Relaxed structures: I4/mcm Cr5B3(001) on I-42d ZnSiAs2(100)

2 cells of Cr5B3(001) on 1 of ZnSiAs2(100), with [100] along [010]; the film is strained by +3.5% and +0.9% in the plane and −1.0% along its normal. The learned potential PET-MAD placed the film on the substrate, for up to three pairs of terminations. DFT then relaxed up to 6 Å on each side of the interface, with the rest of the substrate held and the rest of the film rigid, and the same atoms of each slab alone.

The interface (32 As, 36 B, 60 Cr, 16 Si and 16 Zn atoms), relaxed in r2SCAN+rVV10:
160
Lattice="5.5918 0 0 0 10.9018 0 0 0 50.4" pbc="T T F"
As 1.087 0.588 7.038
As 4.821 9.709 7.191
Si 2.855 10.704 8.515
Zn 0.359 2.205 8.696
Si 0.398 8.126 8.669
Zn 2.111 6.354 8.828
As 4.31 6.88 9.838
As 4.02 1.402 9.852
As 1.393 4.137 9.864
As 1.541 9.562 10.109
Zn 5.534 0.068 11.302
Si 2.773 2.779 11.289
Si 5.543 5.436 11.263
Zn 2.883 8.112 11.397
As 4.194 4.088 12.636
As 1.468 1.363 12.706
As 1.327 6.814 12.706
As 4.194 9.539 12.777
Si 2.796 0 14.104
Zn 0 2.725 14.104
Zn 2.796 5.451 14.104
Si 0 8.176 14.104
As 1.398 9.539 15.432
As 4.123 1.363 15.502
As 4.264 6.814 15.502
As 1.398 4.088 15.573
Zn 0 0 16.9
Si 2.796 2.725 16.9
Si 0 5.451 16.9
Zn 2.796 8.176 16.9
As 4.194 4.088 18.227
As 1.468 1.363 18.298
As 1.327 6.814 18.298
As 4.194 9.539 18.368
Si 2.796 0 19.696
Zn 0 2.725 19.696
Zn 2.796 5.451 19.696
Si 0 8.176 19.696
As 1.398 9.539 21.023
As 4.123 1.363 21.094
As 4.264 6.814 21.094
As 1.398 4.088 21.164
Zn 0 0 22.492
Si 2.796 2.725 22.492
Si 0 5.451 22.492
Zn 2.796 8.176 22.492
As 4.196 4.055 23.825
As 1.448 1.392 23.93
As 1.387 6.764 23.876
As 4.223 9.55 23.918
Si 0.044 8.164 25.197
Si 2.856 0.027 25.253
Zn 2.759 5.326 25.327
Zn 5.467 2.685 25.41
As 4.307 6.796 26.518
As 1.408 9.614 26.523
As 3.92 1.359 26.906
As 1.312 4.015 26.862
Zn 2.958 8.369 27.943
Zn 0.268 0.315 28.059
Si 5.565 5.495 28.18
Si 2.078 2.226 28.311
As 2.762 5.841 28.95
As 5.457 8.55 28.953
Cr 0.922 1.355 30.243
Cr 3.691 2.057 30.207
Cr 1.704 4.027 30.164
Cr 4.562 4.851 30.215
Cr 0.871 6.759 30.186
Cr 3.666 7.623 30.299
Cr 1.733 9.526 30.26
Cr 4.523 10.342 30.277
B 3.358 3.71 31.518
Cr 2.718 0.403 31.578
B 4.881 1.012 31.593
B 2.073 2.476 31.575
Cr 5.509 3.089 31.575
B 0.564 5.182 31.569
Cr 2.705 5.805 31.571
B 4.864 6.451 31.573
B 2.044 7.922 31.584
Cr 5.514 8.583 31.579
B 3.349 9.213 31.606
B 0.576 10.662 31.584
Cr 0.882 1.317 33.035
Cr 3.674 2.176 33.013
Cr 1.758 4.03 33.007
Cr 4.547 4.882 33.013
Cr 0.869 6.754 33.013
Cr 3.66 7.62 33.028
Cr 1.751 9.489 33.039
Cr 4.554 10.355 33.039
B 2.717 0.385 34.031
B 5.508 3.103 34.028
B 2.711 5.822 34.014
B 5.508 8.55 34.024
Cr 4.545 1.311 35.041
Cr 1.748 2.169 35.041
Cr 3.676 4.036 35.041
Cr 0.883 4.895 35.04
Cr 4.545 6.762 35.041
Cr 1.748 7.62 35.041
Cr 3.676 9.487 35.041
Cr 0.883 10.346 35.04
Cr 2.713 0.378 36.464
B 0.571 1.02 36.464
B 3.367 2.461 36.466
Cr 5.509 3.103 36.464
B 2.059 3.746 36.465
B 4.856 5.185 36.464
Cr 2.713 5.829 36.464
B 0.571 6.471 36.464
B 3.367 7.911 36.466
Cr 5.509 8.554 36.464
B 2.059 9.197 36.465
B 4.856 10.636 36.464
Cr 4.546 1.31 37.889
Cr 1.747 2.17 37.888
Cr 3.677 4.036 37.888
Cr 0.883 4.896 37.89
Cr 4.546 6.761 37.889
Cr 1.747 7.621 37.888
Cr 3.677 9.487 37.888
Cr 0.883 10.346 37.89
B 2.714 0.378 38.899
B 5.508 3.104 38.898
B 2.714 5.829 38.899
B 5.508 8.555 38.898
Cr 0.882 1.312 39.913
Cr 3.68 2.171 39.914
Cr 1.749 4.038 39.913
Cr 4.544 4.897 39.914
Cr 0.882 6.763 39.913
Cr 3.68 7.622 39.914
Cr 1.749 9.489 39.913
Cr 4.544 10.348 39.914
Cr 2.712 0.378 41.233
Cr 5.509 3.104 41.232
Cr 2.712 5.829 41.233
Cr 5.509 8.555 41.232
B 4.871 1.003 41.395
B 2.076 2.478 41.394
B 3.351 3.729 41.394
B 0.554 5.202 41.395
B 4.871 6.454 41.395
B 2.076 7.929 41.394
B 3.351 9.18 41.394
B 0.554 10.653 41.395
Cr 0.941 1.374 42.773
Cr 3.737 2.11 42.774
Cr 1.691 4.099 42.776
Cr 4.484 4.835 42.775
Cr 0.941 6.825 42.773
Cr 3.737 7.561 42.774
Cr 1.691 9.55 42.776
Cr 4.484 10.286 42.775
B 2.713 0.38 43.369
B 5.51 3.105 43.368
B 2.713 5.831 43.369
B 5.51 8.556 43.368

The strained slab of I4/mcm Cr5B3(001) alone (36 B and 60 Cr atoms), relaxed in r2SCAN+rVV10:
96
Lattice="5.5918 0 0 0 10.9018 0 0 0 26.88" pbc="T T F"
Cr 0.899 1.341 6.905
Cr 3.695 2.116 6.905
Cr 1.756 4.066 6.905
Cr 4.552 4.842 6.905
Cr 0.899 6.792 6.905
Cr 3.695 7.568 6.905
Cr 1.756 9.517 6.905
Cr 4.552 10.293 6.905
Cr 2.725 0.366 8.152
B 4.87 0.996 8.202
B 2.074 2.461 8.202
Cr 5.521 3.091 8.152
B 3.377 3.722 8.202
B 0.581 5.186 8.202
Cr 2.725 5.817 8.152
B 4.87 6.447 8.202
B 2.074 7.912 8.202
Cr 5.521 8.542 8.152
B 3.377 9.173 8.202
B 0.581 10.637 8.202
Cr 0.887 1.299 9.652
Cr 3.683 2.158 9.652
Cr 1.768 4.025 9.652
Cr 4.564 4.883 9.652
Cr 0.887 6.75 9.652
Cr 3.683 7.609 9.652
Cr 1.768 9.476 9.652
Cr 4.564 10.334 9.652
B 2.726 0.366 10.642
B 5.521 3.091 10.642
B 2.726 5.817 10.642
B 5.521 8.542 10.642
Cr 4.557 1.3 11.666
Cr 1.76 2.157 11.665
Cr 3.688 4.024 11.666
Cr 0.895 4.883 11.665
Cr 4.557 6.75 11.666
Cr 1.76 7.608 11.665
Cr 3.688 9.475 11.666
Cr 0.895 10.334 11.665
Cr 2.725 0.366 13.089
B 0.583 1.008 13.089
B 3.378 2.449 13.091
Cr 5.521 3.091 13.089
B 2.071 3.734 13.09
B 4.868 5.173 13.089
Cr 2.725 5.817 13.089
B 0.583 6.459 13.089
B 3.378 7.9 13.091
Cr 5.521 8.542 13.089
B 2.071 9.185 13.09
B 4.868 10.624 13.089
Cr 4.558 1.298 14.514
Cr 1.759 2.158 14.513
Cr 3.689 4.024 14.513
Cr 0.895 4.884 14.515
Cr 4.558 6.749 14.514
Cr 1.759 7.609 14.513
Cr 3.689 9.475 14.513
Cr 0.895 10.335 14.515
B 2.726 0.366 15.524
B 5.52 3.092 15.523
B 2.726 5.817 15.524
B 5.52 8.543 15.523
Cr 0.894 1.3 16.538
Cr 3.691 2.159 16.539
Cr 1.761 4.026 16.538
Cr 4.556 4.885 16.538
Cr 0.894 6.751 16.538
Cr 3.691 7.61 16.539
Cr 1.761 9.477 16.538
Cr 4.556 10.336 16.538
Cr 2.724 0.366 17.858
Cr 5.521 3.092 17.857
Cr 2.724 5.817 17.858
Cr 5.521 8.543 17.857
B 4.883 0.991 18.02
B 2.088 2.466 18.019
B 3.363 3.717 18.019
B 0.566 5.191 18.02
B 4.883 6.442 18.02
B 2.088 7.917 18.019
B 3.363 9.168 18.019
B 0.566 10.642 18.02
Cr 0.953 1.362 19.398
Cr 3.749 2.098 19.399
Cr 1.703 4.087 19.401
Cr 4.495 4.823 19.4
Cr 0.953 6.813 19.398
Cr 3.749 7.549 19.399
Cr 1.703 9.538 19.401
Cr 4.495 10.274 19.4
B 2.725 0.368 19.994
B 5.522 3.093 19.993
B 2.725 5.819 19.994
B 5.522 8.544 19.993

The interface (32 As, 36 B, 60 Cr, 16 Si and 16 Zn atoms), relaxed in r2SCAN+rVV10:
160
Lattice="5.5918 0 0 0 10.9018 0 0 0 50.4" pbc="T T F"
As 1.087 0.588 6.967
As 4.821 9.709 7.12
Si 2.855 10.704 8.444
Zn 0.359 2.205 8.625
Si 0.398 8.126 8.598
Zn 2.111 6.354 8.757
As 4.02 1.402 9.781
As 1.393 4.137 9.793
As 4.31 6.88 9.766
As 1.541 9.562 10.038
Zn 5.534 0.068 11.231
Si 2.773 2.779 11.218
Si 5.543 5.436 11.192
Zn 2.883 8.112 11.326
As 1.468 1.363 12.635
As 4.194 4.088 12.565
As 1.327 6.814 12.635
As 4.194 9.539 12.706
Si 2.796 0 14.033
Zn 0 2.725 14.033
Zn 2.796 5.451 14.033
Si 0 8.176 14.033
As 4.123 1.363 15.431
As 4.264 6.814 15.431
As 1.398 9.539 15.361
As 1.398 4.088 15.502
Zn 0 0 16.829
Si 2.796 2.725 16.829
Si 0 5.451 16.829
Zn 2.796 8.176 16.829
As 1.468 1.363 18.227
As 4.194 4.088 18.156
As 1.327 6.814 18.227
As 4.194 9.539 18.297
Si 2.796 0 19.625
Zn 0 2.725 19.625
Zn 2.796 5.451 19.625
Si 0 8.176 19.625
As 4.123 1.363 21.023
As 4.264 6.814 21.023
As 1.398 9.539 20.952
As 1.398 4.088 21.093
Zn 0 0 22.421
Si 2.796 2.725 22.421
Si 0 5.451 22.421
Zn 2.796 8.176 22.421
As 4.19 4.085 23.745
As 1.446 1.377 23.839
As 1.372 6.782 23.841
As 4.246 9.498 23.818
Si 2.857 10.856 25.103
Si 0.044 8.194 25.193
Zn 5.498 2.732 25.276
Zn 2.83 5.395 25.291
As 1.492 9.555 26.502
As 4.007 1.278 26.618
As 4.434 6.775 26.61
As 1.383 4.02 26.751
Zn 0.28 0.413 28.009
Zn 2.788 7.967 28.029
Si 2.342 2.187 28.183
Si 0.463 5.705 28.195
As 3.972 4.142 28.357
As 0.167 8.748 29.043
B 3.104 5.94 29.481
B 3.104 0.534 29.567
Cr 1.325 6.889 30.116
Cr 1.334 1.461 30.203
Cr 4.009 2.344 30.213
Cr 2.135 4.241 30.27
Cr 4.924 5.028 30.301
Cr 4.036 7.68 30.313
Cr 2.127 9.692 30.279
Cr 4.793 10.513 30.294
B 5.242 1.197 31.579
B 2.436 2.627 31.619
B 0.961 5.351 31.624
B 5.27 6.625 31.627
B 2.418 8.065 31.617
B 3.724 9.326 31.638
B 0.922 10.806 31.604
Cr 0.304 3.261 31.666
B 3.746 3.876 31.652
Cr 3.098 5.958 31.7
Cr 0.29 8.71 31.674
Cr 3.074 0.545 31.758
Cr 1.232 1.472 33.065
Cr 4.055 2.318 33.071
Cr 2.136 4.182 33.083
Cr 4.948 5.047 33.084
Cr 1.25 6.927 33.06
Cr 4.035 7.775 33.079
Cr 2.126 9.631 33.08
Cr 4.939 10.505 33.074
B 3.085 0.532 34.089
B 0.298 3.254 34.094
B 3.094 5.982 34.084
B 0.29 8.706 34.084
Cr 4.922 1.464 35.097
Cr 2.127 2.322 35.098
Cr 4.056 4.189 35.097
Cr 1.258 5.048 35.097
Cr 4.922 6.915 35.097
Cr 2.127 7.773 35.098
Cr 4.056 9.64 35.097
Cr 1.258 10.499 35.097
Cr 3.09 0.53 36.521
B 0.948 1.173 36.522
B 3.744 2.614 36.521
Cr 0.295 3.256 36.521
B 2.437 3.9 36.521
B 5.233 5.338 36.522
Cr 3.09 5.981 36.521
B 0.948 6.624 36.522
B 3.744 8.065 36.521
Cr 0.295 8.707 36.521
B 2.437 9.35 36.521
B 5.233 10.789 36.522
Cr 4.92 1.463 37.945
Cr 2.128 2.324 37.946
Cr 4.056 4.189 37.946
Cr 1.259 5.048 37.944
Cr 4.92 6.914 37.945
Cr 2.128 7.775 37.946
Cr 4.056 9.64 37.946
Cr 1.259 10.499 37.944
B 3.091 0.53 38.947
B 0.297 3.255 38.945
B 3.091 5.981 38.947
B 0.297 8.706 38.945
Cr 1.25 1.464 39.956
Cr 4.064 2.324 39.951
Cr 2.118 4.185 39.951
Cr 4.933 5.045 39.955
Cr 1.25 6.915 39.956
Cr 4.064 7.775 39.951
Cr 2.118 9.636 39.951
Cr 4.933 10.496 39.955
Cr 3.092 0.528 41.309
Cr 3.092 5.979 41.309
B 5.25 1.165 41.429
B 2.441 2.629 41.401
B 3.741 3.882 41.404
B 0.933 5.345 41.428
B 5.25 6.616 41.429
B 2.441 8.08 41.401
B 3.741 9.333 41.404
B 0.933 10.796 41.428
Cr 0.296 3.255 41.472
Cr 0.296 8.706 41.472
Cr 4.016 2.259 42.748
Cr 4.016 7.71 42.748
Cr 1.332 1.462 42.755
Cr 2.163 4.251 42.75
Cr 4.854 5.05 42.755
Cr 1.332 6.913 42.755
Cr 2.163 9.702 42.75
Cr 4.854 10.501 42.755
B 3.094 0.529 43.45
B 3.094 5.98 43.45

The strained slab of I4/mcm Cr5B3(001) alone (36 B and 60 Cr atoms), relaxed in r2SCAN+rVV10:
96
Lattice="5.5918 0 0 0 10.9018 0 0 0 26.88" pbc="T T F"
B 3.121 0.513 6.483
B 3.121 5.964 6.483
Cr 1.373 1.462 7.215
Cr 4.061 2.231 7.22
Cr 2.18 4.246 7.22
Cr 4.868 5.014 7.215
Cr 1.373 6.913 7.215
Cr 4.061 7.681 7.22
Cr 2.18 9.697 7.22
Cr 4.868 10.465 7.215
B 5.277 1.147 8.513
B 2.469 2.614 8.542
Cr 0.325 3.238 8.542
B 3.773 3.863 8.542
B 0.964 5.33 8.513
B 5.277 6.598 8.513
B 2.469 8.065 8.542
Cr 0.325 8.689 8.542
B 3.773 9.314 8.542
B 0.964 10.781 8.513
Cr 3.121 0.513 8.628
Cr 3.121 5.964 8.628
Cr 1.26 1.445 10.003
Cr 4.085 2.317 10.007
Cr 2.156 4.159 10.006
Cr 4.982 5.031 10.003
Cr 1.26 6.896 10.003
Cr 4.085 7.768 10.006
Cr 2.156 9.61 10.006
Cr 4.982 10.482 10.003
B 3.12 0.513 10.996
B 0.325 3.238 11.015
B 3.12 5.963 10.996
B 0.325 8.689 11.015
Cr 4.952 1.447 12.017
Cr 2.157 2.304 12.017
Cr 4.086 4.171 12.017
Cr 1.288 5.03 12.017
Cr 4.952 6.897 12.017
Cr 2.157 7.755 12.017
Cr 4.086 9.622 12.017
Cr 1.288 10.481 12.017
Cr 3.12 0.513 13.44
B 0.978 1.155 13.442
B 3.774 2.596 13.44
Cr 0.325 3.238 13.441
B 2.467 3.882 13.441
B 5.263 5.321 13.441
Cr 3.12 5.963 13.44
B 0.978 6.606 13.442
B 3.774 8.047 13.44
Cr 0.325 8.689 13.441
B 2.467 9.333 13.441
B 5.263 10.771 13.441
Cr 4.95 1.446 14.865
Cr 2.158 2.306 14.866
Cr 4.086 4.171 14.866
Cr 1.288 5.03 14.864
Cr 4.95 6.897 14.865
Cr 2.158 7.757 14.866
Cr 4.086 9.622 14.866
Cr 1.288 10.481 14.864
B 3.121 0.512 15.866
B 0.327 3.237 15.865
B 3.121 5.963 15.866
B 0.327 8.688 15.865
Cr 1.28 1.446 16.876
Cr 4.094 2.307 16.871
Cr 2.148 4.167 16.871
Cr 4.963 5.028 16.875
Cr 1.28 6.897 16.876
Cr 4.094 7.758 16.871
Cr 2.148 9.618 16.871
Cr 4.963 10.478 16.875
Cr 3.122 0.51 18.229
Cr 3.122 5.961 18.229
B 5.279 1.148 18.349
B 2.471 2.612 18.321
B 3.771 3.864 18.323
B 0.963 5.327 18.348
B 5.279 6.598 18.349
B 2.471 8.062 18.321
B 3.771 9.315 18.323
B 0.963 10.778 18.348
Cr 0.326 3.237 18.392
Cr 0.326 8.688 18.392
Cr 1.362 1.444 19.675
Cr 4.045 2.241 19.667
Cr 2.193 4.233 19.67
Cr 4.884 5.032 19.674
Cr 1.362 6.895 19.675
Cr 4.045 7.692 19.667
Cr 2.193 9.684 19.67
Cr 4.884 10.483 19.674
B 3.124 0.511 20.37
B 3.124 5.962 20.37

The interface (32 As, 36 B, 60 Cr, 16 Si and 16 Zn atoms), relaxed in r2SCAN+rVV10:
160
Lattice="5.5918 0 0 0 10.9018 0 0 0 50.4" pbc="T T F"
As 1.087 0.588 7.267
As 4.821 9.709 7.42
Si 2.855 10.704 8.744
Zn 0.359 2.205 8.925
Si 0.398 8.126 8.898
Zn 2.111 6.354 9.057
As 4.02 1.402 10.081
As 1.393 4.137 10.093
As 4.31 6.88 10.066
As 1.541 9.562 10.338
Zn 5.534 0.068 11.531
Si 2.773 2.779 11.518
Si 5.543 5.436 11.491
Zn 2.883 8.112 11.626
As 1.468 1.363 12.935
As 4.194 4.088 12.864
As 1.327 6.814 12.935
As 4.194 9.539 13.005
Si 2.796 0 14.333
Zn 0 2.725 14.333
Zn 2.796 5.451 14.333
Si 0 8.176 14.333
As 4.123 1.363 15.731
As 4.264 6.814 15.731
As 1.398 9.539 15.66
As 1.398 4.088 15.801
Zn 0 0 17.129
Si 2.796 2.725 17.129
Si 0 5.451 17.129
Zn 2.796 8.176 17.129
As 1.468 1.363 18.527
As 4.194 4.088 18.456
As 1.327 6.814 18.527
As 4.194 9.539 18.597
Si 2.796 0 19.925
Zn 0 2.725 19.925
Zn 2.796 5.451 19.925
Si 0 8.176 19.925
As 4.123 1.363 21.323
As 4.264 6.814 21.323
As 1.398 9.539 21.252
As 1.398 4.088 21.393
Zn 0 0 22.72
Si 2.796 2.725 22.72
Si 0 5.451 22.72
Zn 2.796 8.176 22.72
As 1.441 1.379 24.123
As 4.18 4.094 24.078
As 1.398 6.761 24.126
As 4.223 9.499 24.111
Si 0.026 8.143 25.436
Si 2.813 10.844 25.4
Zn 5.488 2.684 25.589
Zn 2.812 5.41 25.669
As 1.329 9.626 26.732
As 3.893 1.256 26.975
As 4.384 6.906 26.972
As 1.348 3.978 27.07
Zn 0.031 0.129 28.386
Si 2.078 2.106 28.538
Zn 4.167 8.855 28.528
Si 0.227 5.561 28.551
As 4.237 3.696 28.751
As 1.621 7.895 28.791
B 4.924 1.828 29.947
B 2.114 9.985 29.948
B 2.054 4.544 30.024
B 4.839 7.211 30.038
Cr 1.143 0.868 30.538
Cr 3.905 0.049 30.607
Cr 3.066 2.783 30.649
Cr 3.911 5.424 30.633
Cr 0.321 8.971 30.581
Cr 0.293 3.546 30.706
Cr 1.076 6.265 30.65
Cr 3.076 8.203 30.69
B 2.75 1.15 32.008
B 1.457 2.412 32.043
B 2.744 6.597 32.038
B 4.261 9.346 32.011
B 5.557 10.606 31.978
Cr 4.904 1.78 32.14
B 4.247 3.877 32.081
B 5.529 5.145 32.063
B 1.445 7.873 32.065
Cr 2.104 9.969 32.128
Cr 2.098 4.512 32.202
Cr 4.889 7.243 32.176
Cr 1.14 0.85 33.467
Cr 3.058 2.699 33.492
Cr 0.256 3.582 33.512
Cr 3.934 5.444 33.5
Cr 1.148 6.309 33.505
Cr 3.054 8.171 33.502
Cr 0.258 9.049 33.472
Cr 3.95 10.894 33.468
B 4.9 1.777 34.505
B 2.101 4.507 34.515
B 4.897 7.246 34.511
B 2.103 9.97 34.503
Cr 3.068 0.853 35.513
Cr 1.139 2.72 35.514
Cr 3.933 3.578 35.514
Cr 0.27 5.445 35.514
Cr 3.068 6.304 35.513
Cr 1.139 8.171 35.514
Cr 3.933 9.029 35.514
Cr 0.27 10.896 35.514
B 1.449 1.143 36.937
Cr 4.898 1.787 36.938
B 2.756 2.429 36.937
B 5.552 3.869 36.939
Cr 2.102 4.512 36.937
B 4.245 5.155 36.938
B 1.449 6.594 36.937
Cr 4.898 7.238 36.938
B 2.756 7.879 36.937
B 5.552 9.32 36.939
Cr 2.102 9.963 36.937
B 4.245 10.606 36.938
Cr 3.068 0.853 38.363
Cr 1.14 2.719 38.362
Cr 3.932 3.579 38.361
Cr 0.27 5.445 38.361
Cr 3.068 6.304 38.363
Cr 1.14 8.17 38.362
Cr 3.932 9.03 38.361
Cr 0.27 10.896 38.361
B 4.9 1.787 39.369
B 2.103 4.513 39.37
B 4.9 7.238 39.369
B 2.103 9.963 39.37
Cr 1.139 0.855 40.363
Cr 3.068 2.721 40.362
Cr 0.272 3.581 40.363
Cr 3.936 5.445 40.362
Cr 1.139 6.306 40.363
Cr 3.068 8.172 40.362
Cr 0.272 9.031 40.363
Cr 3.936 10.896 40.362
B 2.751 1.158 41.821
B 1.456 2.418 41.818
B 4.252 3.882 41.823
B 5.547 5.142 41.821
B 2.751 6.609 41.821
B 1.456 7.869 41.818
B 4.251 9.333 41.823
B 5.547 10.593 41.821
Cr 4.9 1.788 41.881
Cr 2.105 4.514 41.88
Cr 4.9 7.239 41.881
Cr 2.105 9.965 41.88
Cr 3.947 0.02 43.139
Cr 1.147 0.835 43.139
Cr 3.051 2.744 43.139
Cr 0.263 3.554 43.14
Cr 3.947 5.471 43.139
Cr 1.147 6.286 43.139
Cr 3.051 8.195 43.139
Cr 0.263 9.005 43.14

The strained slab of I4/mcm Cr5B3(001) alone (36 B and 60 Cr atoms), relaxed in r2SCAN+rVV10:
96
Lattice="5.5918 0 0 0 10.9018 0 0 0 26.88" pbc="T T F"
B 4.896 1.768 6.882
B 2.1 4.494 6.883
B 4.896 7.219 6.882
B 2.1 9.945 6.883
Cr 3.87 0.034 7.512
Cr 1.073 0.777 7.513
Cr 3.127 2.76 7.513
Cr 0.33 3.503 7.513
Cr 3.87 5.485 7.512
Cr 1.074 6.228 7.513
Cr 3.127 8.211 7.513
Cr 0.33 8.954 7.513
B 2.741 1.141 8.862
B 1.459 2.396 8.863
B 4.255 3.866 8.863
B 5.537 5.121 8.863
B 2.741 6.592 8.862
B 1.459 7.847 8.863
B 4.255 9.317 8.863
B 5.537 10.572 8.863
Cr 4.896 1.768 9.018
Cr 2.1 4.494 9.018
Cr 4.896 7.219 9.018
Cr 2.1 9.945 9.018
Cr 1.154 0.843 10.346
Cr 3.046 2.693 10.346
Cr 0.25 3.569 10.346
Cr 3.95 5.419 10.346
Cr 1.154 6.294 10.346
Cr 3.046 8.144 10.346
Cr 0.25 9.02 10.346
Cr 3.95 10.87 10.346
B 4.896 1.768 11.365
B 2.1 4.494 11.365
B 4.896 7.219 11.365
B 2.1 9.945 11.365
Cr 3.066 0.835 12.364
Cr 1.136 2.702 12.364
Cr 3.931 3.56 12.364
Cr 0.267 5.427 12.364
Cr 3.066 6.286 12.364
Cr 1.136 8.153 12.364
Cr 3.931 9.011 12.364
Cr 0.267 10.878 12.364
B 1.447 1.125 13.788
Cr 4.896 1.768 13.788
B 2.753 2.41 13.787
B 5.549 3.851 13.789
Cr 2.1 4.494 13.787
B 4.242 5.137 13.788
B 1.447 6.576 13.788
Cr 4.896 7.219 13.788
B 2.753 7.861 13.787
B 5.549 9.302 13.789
Cr 2.099 9.945 13.787
B 4.242 10.588 13.788
Cr 3.066 0.835 15.213
Cr 1.137 2.7 15.212
Cr 3.929 3.561 15.212
Cr 0.268 5.427 15.211
Cr 3.066 6.286 15.213
Cr 1.137 8.151 15.212
Cr 3.929 9.012 15.212
Cr 0.268 10.878 15.211
B 4.898 1.768 16.22
B 2.101 4.494 16.22
B 4.898 7.219 16.22
B 2.101 9.945 16.22
Cr 1.136 0.837 17.214
Cr 3.066 2.703 17.212
Cr 0.27 3.562 17.214
Cr 3.933 5.427 17.212
Cr 1.136 6.288 17.214
Cr 3.066 8.154 17.212
Cr 0.27 9.013 17.214
Cr 3.933 10.878 17.212
B 2.749 1.139 18.671
Cr 4.898 1.77 18.731
B 1.453 2.4 18.668
B 4.249 3.864 18.673
Cr 2.102 4.496 18.73
B 5.545 5.123 18.671
B 2.749 6.59 18.671
Cr 4.898 7.22 18.731
B 1.453 7.851 18.668
B 4.249 9.315 18.673
Cr 2.102 9.947 18.73
B 5.545 10.574 18.671
Cr 3.945 0.002 19.99
Cr 1.145 0.817 19.99
Cr 3.049 2.726 19.989
Cr 0.26 3.536 19.99
Cr 3.945 5.453 19.99
Cr 1.145 6.268 19.99
Cr 3.049 8.177 19.989
Cr 0.26 8.987 19.99
